Relaxed structures: I23 Bi12GeO20(100) on C2/c BiVO4(010)

1 cell of Bi12GeO20(100) on 4 of BiVO4(010), with [010] along [001]; the film is strained by +1.2% and +1.1% in the plane and −0.2% along its normal. The learned potential PET-MAD placed the film on the substrate, for up to three pairs of terminations. DFT then relaxed up to 6 Å on each side of the interface, with the rest of the substrate held and the rest of the film rigid, and the same atoms of each slab alone.

The interface (80 Bi, 4 Ge, 208 O and 32 V atoms), relaxed in r2SCAN+rVV10:
324
Lattice="10.2208 0 0 0.0033 10.2354 0 0 0 57.6" pbc="T T F"
O 2.406 1.825 7.195
O 7.517 1.825 7.195
O 0.123 3.327 7.224
O 5.234 3.327 7.224
O 2.408 6.943 7.195
O 7.518 6.943 7.195
O 0.125 8.445 7.224
O 5.235 8.445 7.224
V 1.275 2.559 8.15
V 6.385 2.559 8.15
Bi 3.843 5.098 8.181
Bi 8.953 5.098 8.181
V 1.276 7.677 8.15
V 6.387 7.677 8.15
Bi 3.845 10.215 8.181
Bi 8.955 10.215 8.181
O 0.452 1.229 9.036
O 5.562 1.229 9.036
O 2.111 3.873 9.048
O 7.221 3.873 9.048
O 0.453 6.346 9.036
O 5.564 6.346 9.036
O 2.112 8.99 9.048
O 7.223 8.99 9.048
O 3.075 1.259 9.993
O 8.185 1.259 9.993
O 4.592 3.86 9.994
O 9.703 3.86 9.994
O 3.077 6.377 9.993
O 8.187 6.377 9.993
O 4.594 8.977 9.994
O 9.704 8.977 9.994
Bi 1.28 0.001 10.896
Bi 6.391 0.001 10.896
V 3.83 2.558 10.893
V 8.941 2.558 10.893
Bi 1.282 5.119 10.896
Bi 6.392 5.119 10.896
V 3.832 7.675 10.893
V 8.942 7.675 10.893
O 5.068 1.871 11.833
O 10.179 1.871 11.833
O 2.597 3.245 11.838
O 7.707 3.245 11.838
O 5.07 6.989 11.833
O 10.18 6.989 11.833
O 2.599 8.363 11.838
O 7.709 8.363 11.838
O 2.556 0.724 12.924
O 7.666 0.724 12.924
O 0.001 4.394 12.924
O 5.112 4.394 12.924
O 2.557 5.841 12.924
O 7.668 5.841 12.924
O 0.003 9.512 12.924
O 5.113 9.512 12.924
V 3.833 0 13.841
V 8.943 0 13.841
Bi 1.278 2.559 13.845
Bi 6.389 2.559 13.845
V 3.834 5.118 13.841
V 8.945 5.118 13.841
Bi 1.28 7.677 13.845
Bi 6.391 7.677 13.845
O 4.546 1.271 14.762
O 9.656 1.271 14.762
O 3.121 3.847 14.762
O 8.232 3.847 14.762
O 4.548 6.388 14.762
O 9.658 6.388 14.762
O 3.123 8.965 14.762
O 8.233 8.965 14.762
O 1.991 1.271 15.83
O 7.101 1.271 15.83
O 0.566 3.847 15.83
O 5.676 3.847 15.83
O 1.992 6.388 15.83
O 7.103 6.388 15.83
O 0.568 8.965 15.83
O 5.678 8.965 15.83
Bi 3.834 2.559 16.747
Bi 8.944 2.559 16.747
Bi 3.835 7.677 16.747
Bi 8.946 7.677 16.747
V 1.278 0 16.752
V 6.388 0 16.752
V 1.279 5.118 16.752
V 6.39 5.118 16.752
O 0.001 0.724 17.668
O 5.111 0.724 17.668
O 2.556 4.394 17.668
O 7.667 4.394 17.668
O 0.002 5.841 17.668
O 5.113 5.841 17.668
O 2.558 9.512 17.668
O 7.668 9.512 17.668
O 2.555 1.835 18.707
O 7.666 1.835 18.707
O 0.001 3.282 18.707
O 5.112 3.282 18.707
O 2.557 6.953 18.707
O 7.668 6.953 18.707
O 0.003 8.4 18.707
O 5.113 8.4 18.707
Bi 3.833 0 19.628
Bi 8.943 0 19.628
V 1.278 2.559 19.623
V 6.389 2.559 19.623
Bi 3.834 5.118 19.628
Bi 8.945 5.118 19.628
V 1.28 7.676 19.623
V 6.391 7.676 19.623
O 0.565 1.288 20.544
O 5.676 1.288 20.544
O 1.992 3.83 20.544
O 7.102 3.83 20.544
O 0.567 6.406 20.544
O 5.677 6.406 20.544
O 1.993 8.947 20.544
O 7.104 8.947 20.544
O 3.12 1.288 21.612
O 8.231 1.288 21.612
O 4.547 3.829 21.612
O 9.657 3.829 21.612
O 3.122 6.406 21.612
O 8.232 6.406 21.612
O 4.548 8.947 21.612
O 9.659 8.947 21.612
Bi 1.278 0 22.529
Bi 6.388 0 22.529
V 3.834 2.559 22.534
V 8.944 2.559 22.534
Bi 1.279 5.118 22.529
Bi 6.39 5.118 22.529
V 3.835 7.677 22.534
V 8.946 7.677 22.534
O 0 1.835 23.45
O 5.111 1.835 23.45
O 2.557 3.282 23.45
O 7.667 3.282 23.45
O 0.002 6.953 23.45
O 5.112 6.953 23.45
O 2.558 8.4 23.45
O 7.669 8.4 23.45
O 7.768 0.672 24.542
O 2.582 0.757 24.487
O 5.089 4.394 24.487
O 10.214 4.417 24.515
O 2.585 5.821 24.478
O 0.035 9.511 24.523
O 5.116 9.509 24.509
O 7.732 5.778 24.554
V 3.837 0.035 25.429
Bi 1.367 2.603 25.43
V 3.832 5.125 25.434
Bi 1.375 7.725 25.405
Bi 6.256 2.596 25.474
V 8.975 5.108 25.459
Bi 6.251 7.73 25.488
V 8.994 10.217 25.46
O 4.485 6.445 26.323
O 3.033 9.076 26.33
O 4.504 1.311 26.356
O 9.704 1.26 26.418
O 8.19 3.817 26.382
O 3.041 3.911 26.353
O 9.677 6.436 26.366
O 8.199 8.933 26.363
O 5.61 3.962 27.168
O 0.493 8.952 27.222
O 5.602 9.09 27.246
O 0.423 3.928 27.253
O 7.133 1.414 27.436
O 7.127 6.48 27.543
O 1.96 1.508 27.581
O 2.001 6.48 27.605
Bi 8.905 2.668 28.089
Bi 8.959 7.683 28.059
V 6.354 0.028 28.215
V 1.237 10.215 28.198
V 1.132 5.103 28.343
V 6.325 5.055 28.262
Bi 3.548 2.552 28.656
Bi 3.658 7.397 28.65
O 2.426 9.482 29.099
O 7.521 9.453 29.123
O 7.423 4.161 29.212
O 5.048 5.62 29.211
O 0.037 0.359 29.31
O 2.218 4.219 29.28
O 10.095 5.683 29.257
O 5.229 0.66 29.351
O 2.582 7.155 30.447
O 2.86 1.749 30.547
Bi 8.102 1.237 31.269
Bi 7.395 7.837 31.325
Bi 4.419 9.988 31.37
Bi 0.946 9.628 31.518
O 9.932 2.323 31.669
O 3.986 4.467 31.939
O 5.559 6.917 31.865
O 6.465 9.646 31.912
O 9.114 9.751 31.978
O 1.386 4.648 32.061
Bi 2.73 2.769 32.373
Bi 2.623 6.428 32.352
O 4.704 1.485 32.514
O 0.716 7.739 32.524
Bi 9.664 4.23 32.589
Bi 5.866 4.912 32.653
O 7.629 1.984 33.17
O 7.919 7.154 33.223
O 1.535 0.388 33.423
O 3.726 8.86 33.378
Bi 5.889 1.332 34.35
Bi 9.679 7.848 34.337
O 0.035 3.239 34.39
O 5.216 5.921 34.426
Ge 2.661 9.72 34.489
O 5.239 3.281 34.561
O 0.104 5.915 34.607
Bi 5.941 7.892 34.624
Bi 9.537 1.285 34.659
O 3.587 0.589 35.489
O 1.707 8.658 35.511
O 7.882 2.056 35.837
O 7.6 7.16 35.843
Bi 2.461 2.753 36.239
Bi 2.814 6.455 36.236
Bi 5.944 4.456 36.32
Bi 9.556 4.761 36.318
O 4.633 7.729 36.445
O 0.636 1.486 36.451
O 1.269 4.471 37.029
O 4.009 4.742 37.028
O 9.12 9.576 36.994
O 6.379 9.871 36.99
O 5.754 2.606 37.539
O 9.74 6.606 37.54
Bi 7.947 7.872 37.749
Bi 4.435 9.556 37.703
Bi 0.843 9.89 37.706
Bi 7.545 1.343 37.751
O 2.782 2.041 38.172
O 2.494 7.17 38.169
O 8.817 3.64 38.501
O 6.678 5.566 38.5
O 0.076 0.855 39.401
Bi 4.472 2.791 39.373
Bi 0.806 6.423 39.372
O 5.199 8.358 39.401
Ge 7.748 4.604 39.535
O 5.197 0.851 39.632
O 0.085 8.363 39.633
Bi 0.776 2.806 39.663
Bi 4.5 6.406 39.667
O 6.793 3.527 40.564
O 8.701 5.685 40.563
O 2.519 2.075 40.852
O 2.752 7.135 40.852
Bi 7.923 1.338 41.28
Bi 7.573 7.871 41.282
Bi 0.835 9.574 41.364
Bi 4.448 9.879 41.362
O 9.742 2.612 41.489
O 5.748 6.604 41.495
O 4.008 4.458 42.038
O 1.267 4.754 42.034
O 6.381 9.589 42.073
O 9.121 9.86 42.072
O 4.628 1.488 42.584
O 0.645 7.724 42.583
Bi 9.543 4.438 42.747
Bi 2.834 2.754 42.793
Bi 5.951 4.772 42.75
Bi 2.437 6.461 42.795
O 7.603 2.053 43.213
O 7.894 7.159 43.216
O 1.566 0.448 43.544
O 3.708 8.758 43.545
Bi 5.915 1.306 44.416
O 0.087 3.24 44.445
O 5.189 5.973 44.445
Bi 9.584 7.909 44.417
Ge 2.639 9.722 44.579
Bi 9.609 1.288 44.711
O 5.194 3.245 44.676
O 0.088 5.969 44.676
Bi 5.888 7.924 44.707
O 3.596 0.608 45.571
O 1.679 8.604 45.574
O 7.911 2.048 45.946
O 7.586 7.165 45.945
O 0.826 1.312 46.334
Bi 2.519 2.558 46.319
Bi 2.76 6.653 46.317
O 4.45 7.904 46.332
Bi 6.033 4.45 46.362
Bi 9.47 4.764 46.362
O 9.078 9.653 47.047
O 6.422 9.793 47.054
O 1.044 4.066 47.28
O 4.235 5.145 47.278
O 5.692 2.676 47.607
O 9.812 6.536 47.608
Bi 7.65 1.249 47.896
Bi 7.847 7.967 47.894
Bi 4.525 9.61 47.966
Bi 0.753 9.832 47.962
O 2.666 2.135 48.382
O 2.619 7.074 48.38
O 8.836 3.665 48.511
O 6.662 5.548 48.51
O 10.076 1.206 49.015
O 5.422 8.006 49.025
Bi 0.746 3.037 49.207
Bi 4.534 6.173 49.208
O 5.478 0.693 49.516
O 10.019 8.516 49.514
Bi 4.868 2.628 49.576
Ge 7.748 4.606 49.573
Bi 0.407 6.582 49.578
O 6.721 3.478 50.406
O 8.779 5.73 50.406

The strained slab of I23 Bi12GeO20(100) alone (48 Bi, 4 Ge and 80 O atoms), relaxed in r2SCAN+rVV10:
132
Lattice="10.2208 0 0 0.0033 10.2354 0 0 0 33.6" pbc="T T F"
O 2.67 1.123 7.05
O 2.619 8.114 7.042
Bi 8.036 1.287 7.524
Bi 7.47 7.937 7.521
Bi 0.968 9.689 7.521
Bi 4.324 9.784 7.519
O 9.871 2.348 7.878
O 5.637 6.875 7.879
O 3.989 4.393 7.986
O 1.311 4.828 7.993
O 6.471 9.656 8.162
O 9.04 9.803 8.161
Bi 2.815 2.624 8.532
Bi 2.482 6.613 8.524
O 4.659 1.426 8.722
O 0.637 7.804 8.72
Bi 9.708 4.295 8.779
Bi 5.808 4.929 8.782
O 7.58 2.052 9.386
O 7.931 7.173 9.384
O 1.501 0.305 9.506
O 3.783 8.924 9.501
Bi 5.833 1.332 10.529
Bi 9.679 7.897 10.525
O 0.111 3.275 10.56
O 5.179 5.952 10.561
Ge 2.645 9.731 10.606
Bi 9.539 1.336 10.805
O 5.17 3.274 10.781
O 0.123 5.956 10.781
Bi 5.97 7.893 10.801
O 3.544 0.603 11.617
O 1.743 8.623 11.617
O 7.915 2.092 12.021
O 7.593 7.138 12.02
Bi 2.468 2.761 12.401
Bi 2.821 6.463 12.399
Bi 5.952 4.464 12.483
Bi 9.564 4.769 12.481
O 0.644 1.494 12.613
O 4.641 7.737 12.608
O 1.276 4.479 13.192
O 4.017 4.75 13.191
O 9.127 9.584 13.157
O 6.386 9.879 13.153
O 5.761 2.614 13.702
O 9.747 6.614 13.703
Bi 7.553 1.351 13.914
Bi 7.954 7.88 13.912
Bi 4.442 9.564 13.866
Bi 0.85 9.898 13.869
O 2.79 2.049 14.335
O 2.502 7.178 14.332
O 8.825 3.648 14.664
O 6.685 5.574 14.663
Bi 4.48 2.799 15.536
Bi 0.814 6.431 15.535
O 0.084 0.863 15.564
O 5.206 8.366 15.564
Ge 7.755 4.612 15.698
O 5.204 0.859 15.795
Bi 0.784 2.814 15.826
Bi 4.508 6.414 15.83
O 0.093 8.371 15.795
O 6.8 3.535 16.727
O 8.709 5.693 16.725
O 2.526 2.083 17.015
O 2.76 7.143 17.015
Bi 7.93 1.346 17.443
Bi 7.581 7.879 17.445
Bi 0.843 9.582 17.527
Bi 4.455 9.887 17.525
O 9.749 2.62 17.652
O 5.756 6.612 17.657
O 4.016 4.466 18.201
O 1.274 4.762 18.197
O 6.388 9.597 18.236
O 9.129 9.868 18.234
O 4.635 1.496 18.747
O 0.653 7.732 18.746
Bi 9.551 4.446 18.91
Bi 5.959 4.78 18.913
Bi 2.842 2.762 18.956
Bi 2.444 6.469 18.958
O 7.61 2.061 19.376
O 7.902 7.167 19.379
O 1.573 0.456 19.707
O 3.716 8.766 19.708
Bi 5.923 1.313 20.579
O 0.094 3.248 20.608
O 5.196 5.981 20.608
Bi 9.592 7.917 20.58
Ge 2.647 9.73 20.742
O 5.202 3.253 20.839
O 0.096 5.977 20.839
Bi 9.617 1.296 20.873
Bi 5.896 7.932 20.87
O 3.603 0.616 21.734
O 1.686 8.612 21.737
O 7.919 2.056 22.109
O 7.594 7.173 22.107
O 0.833 1.32 22.497
Bi 2.526 2.566 22.482
Bi 6.041 4.458 22.525
Bi 9.478 4.772 22.525
Bi 2.768 6.661 22.48
O 4.457 7.912 22.495
O 9.086 9.661 23.21
O 6.429 9.801 23.217
O 1.052 4.074 23.443
O 4.243 5.153 23.44
O 5.7 2.684 23.77
O 9.819 6.544 23.771
Bi 7.658 1.257 24.059
Bi 7.854 7.975 24.057
Bi 4.532 9.618 24.129
Bi 0.761 9.84 24.125
O 2.673 2.143 24.545
O 2.626 7.082 24.543
O 8.843 3.673 24.673
O 6.669 5.556 24.673
O 10.084 1.214 25.178
O 5.429 8.014 25.188
Bi 0.753 3.045 25.37
Bi 4.541 6.181 25.371
O 5.485 0.701 25.678
Bi 4.876 2.636 25.739
Ge 7.755 4.614 25.736
Bi 0.414 6.59 25.741
O 10.026 8.524 25.677
O 6.729 3.486 26.569
O 8.787 5.738 26.569

The interface (80 Bi, 4 Ge, 208 O and 32 V atoms), relaxed in r2SCAN+rVV10:
324
Lattice="10.2208 0 0 0.0033 10.2354 0 0 0 57.6" pbc="T T F"
O 2.017 1.145 7.156
O 7.127 1.145 7.156
O 0.517 3.979 7.161
O 5.628 3.979 7.161
O 2.018 6.263 7.156
O 7.129 6.263 7.156
O 0.519 9.097 7.161
O 5.629 9.097 7.161
V 1.276 0.001 8.098
V 6.386 0.001 8.098
Bi 3.841 2.563 8.132
Bi 8.951 2.563 8.132
V 1.277 5.119 8.098
V 6.388 5.119 8.098
Bi 3.843 7.68 8.132
Bi 8.953 7.68 8.132
O 5.075 0.831 9.004
O 10.186 0.831 9.004
O 2.606 4.291 8.984
O 7.717 4.291 8.984
O 5.077 5.949 9.004
O 10.188 5.949 9.004
O 2.608 9.409 8.984
O 7.718 9.409 8.984
O 2.585 1.801 9.943
O 7.695 1.801 9.943
O 5.09 3.321 9.936
O 10.201 3.321 9.936
O 2.587 6.919 9.943
O 7.697 6.919 9.943
O 5.092 8.439 9.936
O 10.202 8.439 9.936
Bi 3.835 -0.001 10.841
Bi 8.945 -0.001 10.841
V 1.279 2.558 10.839
V 6.389 2.558 10.839
Bi 3.837 5.117 10.841
Bi 8.947 5.117 10.841
V 1.281 7.675 10.839
V 6.391 7.675 10.839
O 0.594 1.327 11.785
O 5.704 1.327 11.785
O 1.96 3.794 11.779
O 7.07 3.794 11.779
O 0.595 6.445 11.785
O 5.705 6.445 11.785
O 1.961 8.912 11.779
O 7.072 8.912 11.779
O 3.12 1.288 12.887
O 8.231 1.288 12.887
O 4.547 3.829 12.887
O 9.657 3.829 12.887
O 3.122 6.406 12.887
O 8.232 6.406 12.887
O 4.548 8.947 12.887
O 9.659 8.947 12.887
Bi 1.278 0 13.803
Bi 6.388 0 13.803
V 3.834 2.559 13.808
V 8.944 2.559 13.808
Bi 1.279 5.118 13.803
Bi 6.39 5.118 13.803
V 3.835 7.677 13.808
V 8.946 7.677 13.808
O 0 1.835 14.725
O 5.111 1.835 14.725
O 2.557 3.282 14.725
O 7.667 3.282 14.725
O 0.002 6.953 14.725
O 5.112 6.953 14.725
O 2.558 8.4 14.725
O 7.669 8.4 14.725
O 2.556 0.724 15.763
O 7.666 0.724 15.763
O 0.001 4.394 15.763
O 5.112 4.394 15.763
O 2.557 5.841 15.763
O 7.668 5.841 15.763
O 0.003 9.512 15.763
O 5.113 9.512 15.763
V 3.833 0 16.679
V 8.943 0 16.679
Bi 1.278 2.559 16.684
Bi 6.389 2.559 16.684
V 3.834 5.118 16.679
V 8.945 5.118 16.679
Bi 1.28 7.677 16.684
Bi 6.391 7.677 16.684
O 4.546 1.271 17.601
O 9.656 1.271 17.601
O 3.121 3.847 17.601
O 8.232 3.847 17.601
O 4.548 6.388 17.601
O 9.658 6.388 17.601
O 3.123 8.965 17.601
O 8.233 8.965 17.601
O 1.991 1.271 18.669
O 7.101 1.271 18.669
O 0.566 3.847 18.669
O 5.676 3.847 18.669
O 1.992 6.388 18.669
O 7.103 6.388 18.669
O 0.568 8.965 18.669
O 5.678 8.965 18.669
V 1.278 0 19.591
V 6.388 0 19.591
Bi 3.834 2.559 19.586
Bi 8.944 2.559 19.586
V 1.279 5.118 19.591
V 6.39 5.118 19.591
Bi 3.835 7.677 19.586
Bi 8.946 7.677 19.586
O 0.001 0.724 20.507
O 5.111 0.724 20.507
O 2.556 4.394 20.507
O 7.667 4.394 20.507
O 0.002 5.841 20.507
O 5.113 5.841 20.507
O 2.558 9.512 20.507
O 7.668 9.512 20.507
O 2.555 1.835 21.545
O 7.666 1.835 21.545
O 0.001 3.282 21.545
O 5.112 3.282 21.545
O 2.557 6.953 21.545
O 7.668 6.953 21.545
O 0.003 8.4 21.545
O 5.113 8.4 21.545
Bi 3.833 0 22.466
Bi 8.943 0 22.466
V 1.278 2.559 22.461
V 6.389 2.559 22.461
Bi 3.834 5.118 22.466
Bi 8.945 5.118 22.466
V 1.28 7.676 22.461
V 6.391 7.676 22.461
O 0.565 1.288 23.383
O 5.676 1.288 23.383
O 1.992 3.83 23.383
O 7.102 3.83 23.383
O 0.567 6.406 23.383
O 5.677 6.406 23.383
O 1.993 8.947 23.383
O 7.104 8.947 23.383
O 3.15 1.36 24.42
O 3.136 6.454 24.424
O 9.683 8.947 24.406
O 8.248 1.303 24.509
O 9.66 3.819 24.461
O 4.558 3.853 24.492
O 8.232 6.448 24.456
O 4.541 8.973 24.504
Bi 1.26 0.008 25.324
Bi 1.227 5.097 25.318
V 8.924 7.711 25.345
V 3.843 2.559 25.402
V 8.921 2.572 25.41
V 3.833 7.665 25.392
Bi 6.312 5.032 25.46
Bi 6.307 10.185 25.468
O 5.049 1.785 26.28
O 2.452 3.264 26.287
O 7.656 3.267 26.314
O 5.067 6.918 26.272
O 10.173 6.875 26.282
O 2.469 8.39 26.289
O 7.696 8.417 26.288
O 10.17 1.779 26.373
O 0.053 9.419 27.095
O 0.006 4.325 27.228
O 4.966 4.306 27.192
O 2.467 0.786 27.346
O 2.491 5.902 27.307
O 5.007 9.479 27.264
O 7.579 0.716 27.654
O 7.562 5.791 27.688
Bi 1.306 2.621 28.027
Bi 1.221 7.613 27.956
V 3.805 5.075 28.181
V 3.731 10.132 28.199
V 9.07 10.106 28.176
V 8.975 4.918 28.34
Bi 6.437 7.443 28.543
Bi 6.572 2.361 28.669
O 8.395 3.536 29.147
O 4.649 6.204 29.118
O 8.626 8.759 29.086
O 3 8.862 29.075
O 9.894 0.839 29.234
O 3.036 3.929 29.164
O 4.415 0.901 29.369
O 9.796 5.865 29.397
O 6.892 1.536 30.616
O 6.929 7.284 30.615
Bi 1.365 1.124 31.306
Bi 2.193 7.65 31.362
Bi 5.08 9.787 31.426
Bi 8.558 9.367 31.508
O 0.42 9.536 31.826
O 9.818 2.148 31.911
O 5.589 4.275 31.931
O 3.987 6.712 32.008
O 3.076 9.473 32.011
O 8.149 4.522 32.071
Bi 6.876 2.567 32.439
Bi 6.88 6.296 32.422
O 4.906 1.288 32.572
O 8.811 7.564 32.611
Bi 10.068 4.139 32.703
Bi 3.712 4.665 32.7
O 1.925 1.794 33.224
O 1.601 7.007 33.265
O 5.84 8.726 33.336
O 8.016 0.227 33.487
Bi 3.648 1.127 34.39
Bi 10.08 7.684 34.404
O 9.472 3.101 34.483
O 4.328 5.693 34.49
Ge 6.883 9.556 34.513
O 4.307 3.079 34.6
O 9.451 5.735 34.637
Bi 10.197 1.13 34.658
Bi 3.58 7.662 34.655
O 5.926 0.381 35.533
O 7.794 8.445 35.523
O 1.65 1.852 35.877
O 1.926 6.96 35.882
Bi 7.067 2.557 36.281
Bi 6.716 6.259 36.283
Bi 3.59 4.251 36.362
Bi 10.198 4.556 36.364
O 8.885 1.283 36.489
O 4.893 7.526 36.495
O 0.412 9.377 37.034
O 3.154 9.672 37.038
O 8.263 4.271 37.072
O 5.523 4.541 37.074
O 3.772 2.406 37.584
O 10.01 6.406 37.583
Bi 8.689 9.692 37.747
Bi 1.978 1.14 37.793
Bi 1.581 7.669 37.795
Bi 5.097 9.358 37.75
O 6.747 1.842 38.213
O 7.038 6.971 38.216
O 0.71 3.447 38.544
O 2.851 5.372 38.545
O 9.451 0.654 39.445
Bi 5.06 2.589 39.416
Bi 8.728 6.221 39.417
O 4.333 8.157 39.446
Ge 1.782 4.408 39.579
O 4.337 0.65 39.677
Bi 8.754 2.606 39.711
Bi 5.032 6.206 39.708
O 9.453 8.161 39.676
O 2.734 3.327 40.607
O 0.827 5.485 40.608
O 7.005 1.878 40.897
O 6.775 6.938 40.896
Bi 1.604 1.142 41.327
Bi 1.958 7.675 41.325
Bi 8.702 9.369 41.406
Bi 5.09 9.674 41.408
O 10.002 2.409 41.539
O 3.777 6.401 41.533
O 5.521 4.259 42.078
O 8.262 4.554 42.082
O 3.155 9.388 42.116
O 0.414 9.659 42.117
O 4.897 1.289 42.627
O 8.884 7.524 42.628
Bi 6.69 2.551 42.839
Bi 10.206 4.24 42.794
Bi 3.577 4.574 42.791
Bi 7.09 6.258 42.837
O 1.926 1.853 43.26
O 1.638 6.96 43.257
O 7.96 0.254 43.589
O 5.822 8.565 43.588
Bi 3.616 1.104 44.461
O 9.442 3.04 44.489
O 4.342 5.772 44.489
Bi 10.172 7.707 44.461
Ge 6.894 9.526 44.623
O 4.341 3.043 44.72
O 9.449 5.767 44.721
Bi 10.14 1.089 44.751
Bi 3.645 7.724 44.755
O 5.93 0.409 45.618
O 7.852 8.404 45.615
O 1.618 1.847 45.989
O 1.946 6.964 45.99
O 8.702 1.109 46.376
Bi 7.013 2.359 46.361
Bi 3.504 4.248 46.406
Bi 0.067 4.562 46.406
Bi 6.774 6.454 46.363
O 5.082 7.701 46.378
O 0.455 9.455 47.098
O 3.112 9.595 47.091
O 8.489 3.868 47.322
O 5.299 4.946 47.324
O 3.844 2.477 47.652
O 9.948 6.336 47.651
Bi 1.878 1.045 47.938
Bi 1.686 7.763 47.94
Bi 5.008 9.416 48.006
Bi 8.779 9.638 48.01
O 6.871 1.939 48.424
O 6.922 6.877 48.426
O 0.694 3.465 48.554
O 2.87 5.347 48.555
O 9.674 1.007 49.069
O 4.112 7.806 49.059
Bi 8.787 2.84 49.252
Bi 5.001 5.975 49.251
O 4.05 0.496 49.559
Bi 4.66 2.431 49.623
Ge 1.781 4.407 49.617
Bi 9.124 6.384 49.62
O 9.734 8.319 49.56
O 2.812 3.283 50.45
O 0.756 5.534 50.45
